Relaxed point defects in Hf2ZrNi4Si4 (Immm)

Each is one defect in a periodic cell, named by the atoms that it adds and removes. Nearby atoms may have rearranged, and its site needn't be the most stable one. Unless it was free, the lattice is the bulk crystal's, which may come from another functional.

One interstitial H atom (HHf10Ni20Si20Zr5), relaxed in r2SCAN with the lattice free:
56
Lattice="-5.7545 3.1794 6.3015 -5.7545 3.1794 -6.3015 -7.6717 -6.3569 0" pbc="T T T"
H -13.425 -3.175 -5.27
Hf -11.504 0.01 -4.709
Hf -7.675 -0.002 -4.709
Ni -13.426 -1.923 -4.119
Ni -9.584 -1.907 -4.087
Ni -9.595 1.914 -4.087
Ni -5.753 1.93 -4.119
Si -11.477 -3.176 -3.576
Si -7.701 3.184 -3.576
Si -13.429 -0.003 -2.711
Si -9.589 0.004 -2.709
Si -5.75 0.011 -2.711
Ni -15.351 -1.262 -2.222
Ni -11.51 -1.264 -2.226
Ni -7.668 -1.259 -2.231
Ni -11.51 1.266 -2.231
Ni -7.669 1.271 -2.226
Ni -3.828 1.269 -2.222
Hf -13.425 -3.175 -1.6
Hf -9.583 -3.163 -1.598
Hf -9.596 3.17 -1.598
Si -7.67 -4.349 -0.025
Si -15.345 -1.956 -0.004
Si -3.835 -1.952 -0.006
Si -11.508 -1.948 -0.002
Si -7.665 -1.93 -0.004
Zr -17.265 0.003 -0.002
Zr -13.43 -0.004 -0.005
Zr -9.589 0.004 -0.003
Zr -5.749 0.012 -0.005
Zr -1.914 0.004 -0.002
Si -11.514 1.937 -0.004
Si -15.344 1.96 -0.006
Si -7.671 1.955 -0.002
Si -3.833 1.963 -0.004
Si -11.509 4.357 -0.025
Hf -13.425 -3.175 1.596
Hf -9.592 -3.166 1.593
Hf -9.587 3.173 1.593
Ni -15.337 -1.265 2.217
Ni -11.509 -1.262 2.222
Ni -7.672 -1.268 2.223
Ni -11.506 1.275 2.223
Ni -7.67 1.269 2.222
Ni -3.842 1.272 2.217
Si -13.424 0.004 2.703
Si -9.589 0.004 2.702
Si -5.755 0.003 2.703
Si -11.51 -3.175 3.589
Si -7.669 3.183 3.589
Ni -13.425 -1.909 4.088
Ni -9.595 -1.911 4.076
Ni -9.584 1.918 4.076
Ni -5.754 1.916 4.088
Hf -11.503 0.012 4.696
Hf -7.676 -0.005 4.696

One interstitial B atom (BHf12Ni24Si24Zr6), relaxed in r2SCAN with the lattice free:
67
Lattice="-5.7416 -3.1776 6.2928 -5.8023 3.1776 -6.3485 -0.0608 -6.3522 -12.6398" pbc="T T T"
B -6.25 -3.176 -17.986
Ni -7.755 -5.076 -14.951
Ni -3.914 -5.103 -14.879
Hf -5.833 -3.149 -14.27
Si -7.737 -4.385 -12.698
Si -3.969 -4.337 -12.662
Hf -5.833 -3.143 -11.067
Ni -7.698 -5.084 -10.462
Ni -3.882 -5.098 -10.459
Ni -7.735 -1.268 -10.473
Ni -11.387 -5.065 -10.368
Ni -3.886 -1.27 -10.436
Si -1.92 -6.357 -10.058
Si -5.796 -6.364 -9.963
Si -5.812 -0.001 -9.966
Si -9.547 -6.351 -9.903
Si -7.724 -3.173 -9.08
Si -3.89 -3.19 -9.074
Ni -5.819 -8.276 -8.606
Ni -5.794 -4.452 -8.587
Ni -1.952 -4.462 -8.613
Ni -9.623 -4.426 -8.572
Ni -5.805 -1.908 -8.573
Ni -5.832 1.909 -8.599
Hf -3.865 -6.392 -7.976
Hf -7.733 0.002 -7.979
Hf -3.899 0.027 -7.951
Hf -7.699 -6.37 -7.939
Si -5.837 -7.67 -6.359
Si -5.78 -5.157 -6.362
Si -9.632 -5.106 -6.368
Si -1.96 -5.124 -6.362
Zr -7.692 -3.185 -6.37
Zr -3.887 -3.182 -6.365
Si -9.636 -1.258 -6.389
Si -5.801 -1.21 -6.355
Si -1.965 -1.238 -6.366
Si -5.858 1.305 -6.355
Zr -0.035 -3.181 -6.328
Hf -7.711 -6.36 -4.762
Hf -7.727 -0.006 -4.765
Hf -3.879 -0.021 -4.765
Hf -3.853 -6.338 -4.748
Ni -5.788 -4.45 -4.157
Ni -9.625 -1.916 -4.158
Ni -1.947 -1.939 -4.156
Ni -5.787 -1.92 -4.138
Ni -5.595 1.891 -4.015
Si -7.711 -3.184 -3.657
Si -3.86 -3.196 -3.654
Si -9.639 0 -2.77
Si -1.937 -0.011 -2.838
Si -5.771 -6.316 -2.734
Si -5.785 -0.041 -2.74
Ni -7.72 -5.098 -2.288
Ni -3.842 -5.085 -2.263
Ni -7.716 -1.269 -2.283
Ni -3.874 -1.291 -2.287
Hf -5.787 -3.219 -1.668
Zr -2.244 -0.015 -0.228
Si -7.68 -1.98 -0.065
Si -3.916 -2.034 -0.046
Zr -9.551 -0.007 -0.031
Zr -5.783 -0.009 -0.038
Hf -5.76 -3.224 1.548
Ni -7.648 -1.262 2.139
Ni -3.818 -1.275 2.164

One interstitial O atom (Hf12Ni24OSi24Zr6), relaxed in r2SCAN with the lattice free:
67
Lattice="-5.7757 -3.1849 6.305 -5.7794 3.1893 -6.3062 0.001 -6.3735 -12.6109" pbc="T T T"
Ni -7.693 -5.101 -14.818
Ni -3.84 -5.092 -14.836
Hf -5.77 -3.189 -14.208
Zr -5.784 -6.342 -12.611
Si -7.701 -4.415 -12.601
Si -3.85 -4.416 -12.606
Zr -5.816 -0.054 -12.618
Hf -5.771 -3.186 -11.004
Ni -7.697 -5.099 -10.37
Ni -3.849 -5.1 -10.371
Ni -7.71 -1.271 -10.372
Ni -3.849 -1.273 -10.381
Si -9.62 -6.368 -9.904
Si -5.772 -6.363 -9.896
Si -1.919 -6.382 -9.905
Si -5.787 -0.025 -9.899
Si -7.71 -3.178 -9.011
Si -3.847 -3.186 -9.014
Ni -5.771 -8.288 -8.536
Ni -9.621 -4.457 -8.531
Ni -5.774 -4.458 -8.522
Ni -1.927 -4.467 -8.533
Ni -5.77 -1.915 -8.506
Ni -5.784 1.921 -8.523
Hf -7.697 -6.39 -7.906
Hf -3.839 -6.396 -7.905
Hf -3.814 0.022 -7.915
Hf -7.687 0.068 -7.929
Si -5.774 -7.626 -6.308
Si -9.61 -5.153 -6.304
Si -5.737 -5.186 -6.311
Si -1.926 -5.173 -6.298
Zr -7.626 -3.266 -6.311
Zr -3.787 -3.202 -6.313
O -8.174 -1.183 -6.309
Si -5.596 -1.218 -6.308
Si -1.895 -1.213 -6.321
Si -5.764 1.219 -6.309
Hf -7.698 -6.389 -4.711
Hf -3.849 -6.401 -4.71
Hf -3.804 0.03 -4.708
Hf -7.679 0.069 -4.692
Ni -5.773 -8.305 -4.082
Ni -5.791 -4.459 -4.111
Ni -5.766 -1.9 -4.106
Ni -1.923 -1.918 -4.105
Ni -5.767 1.921 -4.088
Ni -9.715 -1.913 -4.022
Si -7.706 -3.179 -3.619
Si -3.852 -3.186 -3.61
Si -5.794 -6.396 -2.725
Si -9.628 0.006 -2.714
Si -5.762 0.012 -2.715
Si -1.918 -0.004 -2.703
Ni -3.944 -5.105 -2.308
Ni -7.693 -1.256 -2.263
Ni -3.852 -1.254 -2.263
Ni -7.703 -5.099 -2.244
Hf -5.774 -3.157 -1.632
Si -4.094 -4.478 -0.015
Si -7.686 -1.941 -0.017
Si -3.932 -1.889 -0.011
Zr -9.612 0.003 -0.002
Zr -1.933 -0.017 -0.002
Hf -5.772 -3.157 1.603
Ni -7.689 -1.263 2.228
Ni -3.85 -1.257 2.238

One interstitial He atom (HeHf12Ni24Si24Zr6), relaxed in r2SCAN with the lattice free:
67
Lattice="-5.7639 -3.1797 6.2994 -5.7639 3.1797 -6.2994 0 -6.3892 -12.6139" pbc="T T T"
Ni -7.685 -5.101 -14.901
Ni -3.825 -5.127 -14.843
Hf -5.751 -3.212 -14.226
Zr -1.921 -6.334 -12.674
Si -7.685 -4.443 -12.646
Si -3.847 -4.429 -12.631
Hf -5.769 -3.21 -11.036
Ni -7.685 -5.117 -10.405
Ni -3.856 -5.114 -10.406
Ni -7.685 -1.294 -10.399
Ni -3.846 -1.292 -10.407
Si -9.585 -6.377 -9.92
Si -5.785 -6.377 -9.92
Si -1.921 -6.247 -9.857
Si -5.77 -0.024 -9.913
Si -7.685 -3.204 -9.036
Si -3.847 -3.195 -9.034
Ni -9.606 -4.471 -8.555
Ni -5.764 -4.471 -8.555
Ni -5.766 -1.939 -8.562
Ni -5.759 1.899 -8.553
Ni -5.781 -8.307 -8.544
Ni -1.921 -4.423 -8.508
Hf -7.685 -6.375 -7.922
Hf -3.855 -6.392 -7.926
Hf -7.685 -0.019 -7.908
Hf -3.832 -0.026 -7.93
Si -5.76 -7.609 -6.331
Si -9.608 -5.157 -6.328
Si -5.762 -5.157 -6.328
Si -1.921 -5.166 -6.323
Zr -7.685 -3.201 -6.336
Zr -3.83 -3.212 -6.325
Zr -0.012 -3.212 -6.325
Si -9.635 -1.265 -6.346
Si -5.735 -1.265 -6.346
Si -1.921 -1.244 -6.322
Si -5.711 1.189 -6.343
He -7.685 1.603 -4.993
Hf -7.685 -6.378 -4.731
Hf -3.838 -6.39 -4.737
Hf -7.685 -0.212 -4.726
Hf -3.839 -0.019 -4.721
Ni -5.75 -8.293 -4.106
Ni -5.76 -4.471 -4.108
Ni -9.624 -1.943 -4.099
Ni -5.747 -1.943 -4.099
Ni -1.921 -1.939 -4.092
Ni -5.659 1.916 -4.068
Si -7.685 -3.196 -3.633
Si -3.837 -3.204 -3.614
Si -5.76 -6.375 -2.734
Si -9.607 0.004 -2.732
Si -5.763 0.004 -2.732
Si -1.921 -0.016 -2.734
Ni -7.685 -5.1 -2.257
Ni -3.841 -5.119 -2.262
Ni -3.848 -1.28 -2.253
Ni -7.685 -1.28 -2.243
Hf -5.774 -3.206 -1.631
Si -7.685 -1.969 -0.019
Si -3.895 -1.991 -0.044
Zr -9.595 -0.003 -0.019
Zr -5.775 -0.003 -0.019
Hf -5.767 -3.198 1.578
Ni -7.685 -1.274 2.206
Ni -3.948 -1.264 2.231

One interstitial F atom (FHf12Ni24Si24Zr6), relaxed in r2SCAN with the lattice free:
67
Lattice="-5.7589 -3.2008 6.3106 -5.7589 3.2008 -6.3106 0 -6.3983 -12.6195" pbc="T T T"
Ni -7.677 -5.087 -14.929
Ni -3.84 -5.134 -14.837
Hf -5.751 -3.194 -14.25
Zr -9.827 -6.362 -12.644
Zr -5.526 -6.362 -12.644
Si -3.787 -4.376 -12.634
Si -7.677 -4.306 -12.649
Hf -5.761 -3.196 -11.036
Ni -7.677 -5.082 -10.363
Ni -3.838 -5.122 -10.419
Ni -7.677 -1.272 -10.406
Ni -3.845 -1.283 -10.404
Si -9.589 -6.412 -9.928
Si -5.765 -6.412 -9.928
Si -1.918 -6.38 -9.94
Si -5.752 -0.003 -9.922
Si -7.677 -3.175 -9.027
Si -3.841 -3.205 -9.037
Ni -9.595 -4.469 -8.561
Ni -5.758 -4.469 -8.561
Ni -1.918 -4.471 -8.576
Ni -5.753 -1.923 -8.557
Ni -5.752 1.917 -8.554
Ni -5.754 -8.335 -8.526
Hf -7.677 -6.36 -7.927
Hf -3.843 -6.395 -7.939
Hf -7.677 -0.026 -7.931
Hf -3.815 0.005 -7.926
Si -5.807 -7.577 -6.324
Si -9.604 -5.147 -6.327
Si -5.749 -5.147 -6.327
Si -1.918 -5.133 -6.336
Zr -11.511 -3.206 -6.325
Zr -7.677 -3.195 -6.336
Zr -3.842 -3.206 -6.325
Si -1.918 -1.291 -6.319
Si -9.612 -1.242 -6.331
Si -5.741 -1.242 -6.331
Si -5.788 1.199 -6.332
Hf -7.677 -6.362 -4.716
Hf -3.833 -6.397 -4.725
Hf -7.677 -0.019 -4.741
Hf -3.825 0.01 -4.723
Ni -5.757 -8.323 -4.108
Ni -5.749 -4.484 -4.093
Ni -9.602 -1.94 -4.113
Ni -5.751 -1.94 -4.113
Ni -1.918 -1.941 -4.075
Ni -5.761 1.928 -4.115
Si -7.677 -3.247 -3.648
Si -3.843 -3.204 -3.611
Si -5.754 -6.406 -2.726
Si -1.918 -0.05 -2.697
Si -9.591 -0.007 -2.74
Si -5.763 -0.007 -2.74
Ni -7.677 -1.348 -2.38
Ni -7.677 -5.136 -2.249
Ni -3.842 -5.124 -2.246
Ni -3.843 -1.284 -2.243
Hf -5.779 -3.196 -1.615
Si -7.677 -2.09 -0.01
Si -3.806 -2.002 -0.021
F -7.677 -0.235 -0.01
Zr -1.918 -0.001 -0.011
Hf -5.77 -3.191 1.587
Ni -3.833 -1.273 2.195
Ni -7.677 -1.354 2.357

One interstitial Li atom (Hf12LiNi24Si24Zr6), relaxed in r2SCAN with the lattice free:
67
Lattice="-5.7582 -3.1909 6.3299 -5.7582 3.1909 -6.3299 0 -6.3807 -12.6592" pbc="T T T"
Ni -3.849 -4.971 -15.124
Ni -7.691 -5.119 -14.878
Hf -5.76 -3.203 -14.283
Si -7.717 -4.379 -12.665
Zr -5.97 -6.384 -12.559
Zr -1.728 -6.384 -12.559
Si -3.849 -4.395 -12.629
Hf -5.771 -3.182 -11.061
Ni -3.849 -1.273 -10.45
Ni -7.677 -5.094 -10.434
Ni -3.849 -5.116 -10.424
Ni -7.664 -1.286 -10.443
Si -9.607 -6.271 -9.998
Si -5.766 0.002 -9.958
Si -5.77 -6.387 -9.905
Si -1.928 -6.387 -9.905
Si -7.685 -3.187 -9.053
Si -3.849 -3.192 -9.07
Ni -5.771 -4.454 -8.567
Ni -1.928 -4.454 -8.567
Ni -9.607 -4.445 -8.565
Ni -5.768 -1.918 -8.584
Ni -5.765 1.916 -8.57
Ni -5.765 -8.31 -8.548
Hf -7.697 -6.394 -7.953
Hf -7.69 0.006 -7.962
Hf -3.849 -0.02 -7.965
Hf -3.849 -6.365 -7.934
Zr -3.849 -3.198 -6.369
Si -5.774 -1.245 -6.355
Si -1.924 -1.245 -6.355
Si -5.739 -7.57 -6.335
Si -9.607 -5.15 -6.347
Si -5.78 -5.141 -6.345
Si -1.919 -5.141 -6.345
Zr -7.694 -3.189 -6.342
Si -9.607 -1.228 -6.338
Si -5.734 1.188 -6.349
Hf -3.849 -0.029 -4.764
Hf -7.685 -6.373 -4.731
Hf -3.849 -6.354 -4.725
Hf -7.667 -0.01 -4.724
Ni -5.78 -8.285 -4.104
Ni -5.792 -4.477 -4.113
Ni -9.607 -1.919 -4.11
Ni -5.772 -1.941 -4.13
Ni -1.926 -1.941 -4.13
Ni -5.76 1.93 -4.127
Si -3.849 -3.309 -3.677
Si -7.691 -3.189 -3.628
Si -5.772 -6.378 -2.723
Si -9.607 -0.003 -2.736
Si -5.763 -0.005 -2.715
Si -1.935 -0.005 -2.715
Ni -3.849 -1.425 -2.464
Ni -7.689 -5.109 -2.254
Ni -3.849 -5.125 -2.219
Ni -7.692 -1.275 -2.241
Hf -5.766 -3.185 -1.632
Li -3.849 -0.009 -1.039
Zr -5.762 -6.38 -0.012
Si -7.722 -2.003 -0.019
Si -3.849 -1.997 0.039
Zr -9.607 0.004 -0.028
Hf -5.79 -3.201 1.606
Ni -7.697 -1.261 2.203
Ni -3.849 -1.275 2.243

One interstitial S atom (Hf12Ni24SSi24Zr6), relaxed in r2SCAN with the lattice free:
67
Lattice="-5.7526 -3.1935 6.3467 -5.7526 3.1935 -6.3467 0 -6.4445 -12.7223" pbc="T T T"
Si -7.668 -4.141 -16.429
Ni -3.829 -5.185 -14.95
Ni -7.668 -5.351 -14.657
Hf -5.829 -3.217 -14.334
Si -3.864 -4.457 -12.776
Si -7.668 -4.459 -12.612
Hf -5.717 -3.258 -11.067
Ni -3.942 -5.209 -10.608
Ni -3.85 -1.301 -10.481
Ni -7.668 -5.178 -10.43
Ni -7.668 -1.324 -10.378
Si -9.569 -6.442 -9.951
Si -5.768 -6.442 -9.951
Si -5.76 -0.032 -9.933
S -1.916 -5.222 -9.848
Si -7.668 -3.269 -9.065
Si -3.861 -3.151 -9.025
Ni -5.756 -8.379 -8.604
Ni -9.615 -4.508 -8.593
Ni -5.722 -4.508 -8.593
Ni -5.779 -1.957 -8.57
Ni -5.762 1.903 -8.565
Ni -1.916 -4.18 -8.085
Hf -7.668 -6.427 -7.967
Hf -3.755 -6.411 -7.988
Hf -3.825 -0.035 -7.97
Hf -7.668 -0.018 -7.934
Si -5.72 -7.651 -6.429
Si -9.615 -5.202 -6.382
Si -5.722 -5.202 -6.382
Zr -7.668 -3.232 -6.358
Si -9.592 -1.267 -6.356
Si -5.745 -1.267 -6.356
Si -1.916 -1.274 -6.368
Si -5.728 1.176 -6.37
Zr -11.469 -3.22 -6.292
Zr -3.868 -3.22 -6.292
Si -1.916 -5.227 -6.184
Hf -7.668 -6.326 -4.797
Hf -7.668 -0.133 -4.762
Hf -3.868 -6.451 -4.72
Hf -3.813 -0.069 -4.739
Ni -5.643 -8.403 -4.262
Ni -5.578 1.863 -4.199
Ni -5.734 -4.495 -4.134
Ni -9.608 -1.958 -4.109
Ni -5.729 -1.958 -4.109
Ni -1.916 -1.969 -4.115
Si -7.668 -3.192 -3.65
Si -3.824 -3.226 -3.586
Si -5.724 -6.345 -2.678
Si -9.599 -0.033 -2.721
Si -5.738 -0.033 -2.721
Si -1.916 -0.021 -2.72
Ni -7.668 -5.05 -2.293
Ni -3.806 -5.151 -2.224
Ni -7.668 -1.325 -2.234
Ni -3.822 -1.291 -2.218
Hf -5.759 -3.229 -1.623
Si -7.668 -2.001 0.007
Si -3.857 -2.017 -0.023
Zr -9.579 -0.028 0.015
Zr -5.758 -0.028 0.015
Zr -1.916 -0.039 -0.002
Hf -5.772 -3.262 1.608
Ni -4.006 -1.331 2.148
Ni -7.668 -1.283 2.245

One interstitial C atom (CHf12Ni24Si24Zr6), relaxed in r2SCAN with the lattice free:
67
Lattice="-5.7647 -3.1674 6.3022 -5.7647 3.1674 -6.3022 0 -6.4152 -12.6447" pbc="T T T"
Ni -7.72 -5.152 -14.821
C -5.763 -5.157 -14.755
Ni -3.806 -5.152 -14.821
Hf -5.763 -3.134 -14.176
Zr -5.763 -6.345 -12.699
Zr -9.618 -6.413 -12.637
Zr -1.908 -6.413 -12.637
Si -7.734 -4.415 -12.581
Si -3.792 -4.415 -12.581
Zr -5.763 -0.045 -12.608
Hf -5.763 -3.216 -11.03
Ni -7.666 -5.129 -10.4
Ni -3.859 -5.129 -10.4
Ni -7.673 -1.297 -10.385
Ni -3.853 -1.297 -10.385
Si -9.586 -6.366 -9.923
Si -5.763 -6.399 -9.923
Si -1.939 -6.366 -9.923
Si -5.763 -0.018 -9.906
Si -7.678 -3.212 -9.032
Si -3.848 -3.212 -9.032
Ni -5.763 -8.31 -8.55
Ni -9.579 -4.467 -8.532
Ni -5.763 -4.476 -8.545
Ni -1.947 -4.467 -8.532
Ni -5.763 -1.94 -8.546
Ni -5.763 1.901 -8.52
Hf -7.678 -6.395 -7.92
Hf -3.848 -6.395 -7.92
Hf -7.678 -0.025 -7.908
Hf -3.847 -0.025 -7.908
Si -5.763 -7.621 -6.318
Si -5.763 -5.164 -6.32
Si -9.578 -5.149 -6.298
Si -1.948 -5.149 -6.298
Zr -7.682 -3.2 -6.327
Zr -3.844 -3.2 -6.327
Si -9.615 -1.242 -6.315
Si -5.763 -1.239 -6.343
Si -1.911 -1.242 -6.315
Si -5.763 1.207 -6.291
Hf -7.669 -6.377 -4.706
Hf -3.857 -6.377 -4.706
Hf -7.718 -0.032 -4.734
Hf -3.808 -0.032 -4.734
Ni -5.763 -2.054 -4.231
Ni -5.763 -8.327 -4.097
Ni -5.763 -4.505 -4.079
Ni -9.611 -1.925 -4.087
Ni -1.915 -1.925 -4.087
Ni -5.763 1.835 -4.005
Si -7.7 -3.236 -3.617
Si -3.826 -3.236 -3.617
Si -5.763 -0.415 -2.79
Si -5.763 -6.404 -2.702
Si -9.622 0.016 -2.716
Si -1.904 0.016 -2.716
Ni -7.691 -5.117 -2.223
Ni -3.835 -5.117 -2.223
Ni -7.755 -1.306 -2.245
Ni -3.771 -1.306 -2.245
Hf -5.763 -3.198 -1.616
Si -7.676 -1.952 -0.018
Si -3.85 -1.952 -0.018
Hf -5.763 -3.162 1.588
Ni -7.688 -1.24 2.187
Ni -3.838 -1.24 2.187

One interstitial P atom (Hf12Ni24PSi24Zr6), relaxed in r2SCAN with the lattice free:
67
Lattice="-5.758 -3.2164 6.3495 -5.7579 3.2164 -6.3495 0 -6.3989 -12.682" pbc="T T T"
Ni -7.793 -5.106 -14.777
Ni -3.691 -5.106 -14.777
Hf -5.742 -3.065 -14.246
Zr -9.576 -6.366 -12.678
Zr -1.907 -6.366 -12.678
Si -7.672 -4.379 -12.622
Si -3.811 -4.379 -12.622
Hf -5.742 -3.167 -11.066
Ni -7.64 -5.107 -10.438
Ni -3.844 -5.107 -10.438
Ni -7.662 -1.247 -10.43
Ni -3.822 -1.247 -10.43
Si -5.742 -6.401 -9.96
Si -5.742 0.036 -9.952
Si -9.556 -6.34 -9.947
Si -1.927 -6.34 -9.947
Si -7.655 -3.187 -9.064
Si -3.829 -3.187 -9.064
Ni -5.742 -8.317 -8.551
Ni -5.742 -4.458 -8.567
Ni -5.742 -1.908 -8.616
Ni -5.742 1.958 -8.609
Ni -9.563 -4.448 -8.535
Ni -1.921 -4.448 -8.535
Hf -7.653 -6.376 -7.92
Hf -3.831 -6.376 -7.92
Hf -7.672 -0.015 -7.942
Hf -3.812 -0.015 -7.942
Si -5.742 -1.211 -6.435
Si -5.742 1.228 -6.443
Si -5.742 -7.612 -6.311
Si -9.569 -5.15 -6.299
Si -5.742 -5.152 -6.312
Si -1.914 -5.15 -6.299
Zr -11.5 -3.176 -6.299
Zr -7.683 -3.206 -6.343
Zr -3.801 -3.206 -6.343
Si -9.537 -1.223 -6.271
Si -1.947 -1.223 -6.271
Hf -7.652 -6.378 -4.685
Hf -3.831 -6.378 -4.685
Hf -7.558 0.005 -4.66
Hf -3.926 0.005 -4.66
Ni -5.742 -2.208 -4.49
Ni -5.742 2.244 -4.496
Ni -5.742 -8.237 -4.054
Ni -9.571 -1.913 -4.066
Ni -1.913 -1.913 -4.066
Ni -5.742 -4.546 -4.048
Si -7.658 -3.197 -3.586
Si -3.826 -3.197 -3.586
P -5.742 1.097 -2.758
Si -5.742 -6.394 -2.656
Si -5.742 -1.05 -2.703
Si -9.607 0.038 -2.74
Si -1.877 0.038 -2.74
Ni -7.688 -5.129 -2.184
Ni -3.795 -5.129 -2.184
Ni -7.853 -1.279 -2.073
Ni -3.631 -1.279 -2.073
Hf -5.742 -3.338 -1.498
Zr -5.742 -0.003 -0.076
Si -7.711 -1.999 0.09
Si -3.773 -1.999 0.09
Hf -5.742 -3.194 1.629
Ni -7.665 -1.255 2.253
Ni -3.819 -1.255 2.253

One interstitial Al atom (AlHf12Ni24Si24Zr6), relaxed in r2SCAN with the lattice free:
67
Lattice="-5.7627 -3.2223 6.3841 -5.7627 3.2223 -6.3841 0 -6.3503 -12.7206" pbc="T T T"
Ni -5.755 -2.855 -17.971
Ni -7.693 -5.102 -14.865
Ni -3.818 -5.102 -14.865
Hf -5.755 -3.311 -14.146
Zr -5.755 0.05 -12.667
Zr -5.755 -6.357 -12.63
Si -7.686 -4.343 -12.625
Si -3.824 -4.343 -12.625
Hf -5.755 -3.15 -11.019
Ni -7.708 -5.08 -10.425
Ni -3.803 -5.08 -10.425
Ni -7.671 -1.242 -10.423
Ni -3.839 -1.242 -10.423
Si -9.599 -6.426 -9.944
Si -1.912 -6.426 -9.944
Si -5.755 -6.312 -9.935
Si -5.755 0.046 -9.934
Si -7.68 -3.174 -9.037
Si -3.831 -3.174 -9.037
Ni -5.755 -8.25 -8.654
Ni -5.755 1.978 -8.56
Ni -9.623 -4.402 -8.487
Ni -5.755 -4.426 -8.54
Ni -1.887 -4.402 -8.487
Ni -5.755 -1.882 -8.53
Hf -7.716 -6.334 -7.936
Hf -3.794 -6.334 -7.936
Hf -7.647 0.066 -7.911
Hf -3.863 0.066 -7.911
Si -5.755 -7.563 -6.482
Si -5.755 -5.151 -6.334
Si -9.598 -5.128 -6.269
Si -1.913 -5.128 -6.269
Zr -7.655 -3.163 -6.293
Zr -3.855 -3.163 -6.293
Si -9.571 -1.209 -6.297
Si -5.755 -1.174 -6.294
Si -1.939 -1.209 -6.297
Si -5.755 1.358 -6.268
Hf -7.649 -6.335 -4.676
Hf -3.862 -6.335 -4.676
Hf -7.661 0.034 -4.667
Hf -3.849 0.034 -4.667
Ni -5.755 -4.334 -4.205
Ni -9.598 -1.926 -4.09
Ni -5.755 -1.893 -4.065
Ni -1.912 -1.926 -4.09
Ni -5.755 1.779 -3.791
Si -7.693 -3.182 -3.562
Si -3.817 -3.182 -3.562
Al -5.755 -8.049 -3.43
Si -9.613 0.005 -2.744
Si -1.898 0.005 -2.744
Si -5.755 -5.898 -2.57
Si -5.755 -0.105 -2.599
Ni -7.691 -1.284 -2.169
Ni -3.82 -1.284 -2.169
Ni -7.782 -5.073 -2.116
Ni -3.729 -5.073 -2.116
Hf -5.755 -3.188 -1.56
Zr -9.381 -0.012 -0.072
Zr -2.13 -0.012 -0.072
Si -7.642 -2.017 0.074
Si -3.869 -2.017 0.074
Hf -5.755 -3.238 1.661
Ni -7.662 -1.27 2.279
Ni -3.848 -1.27 2.279
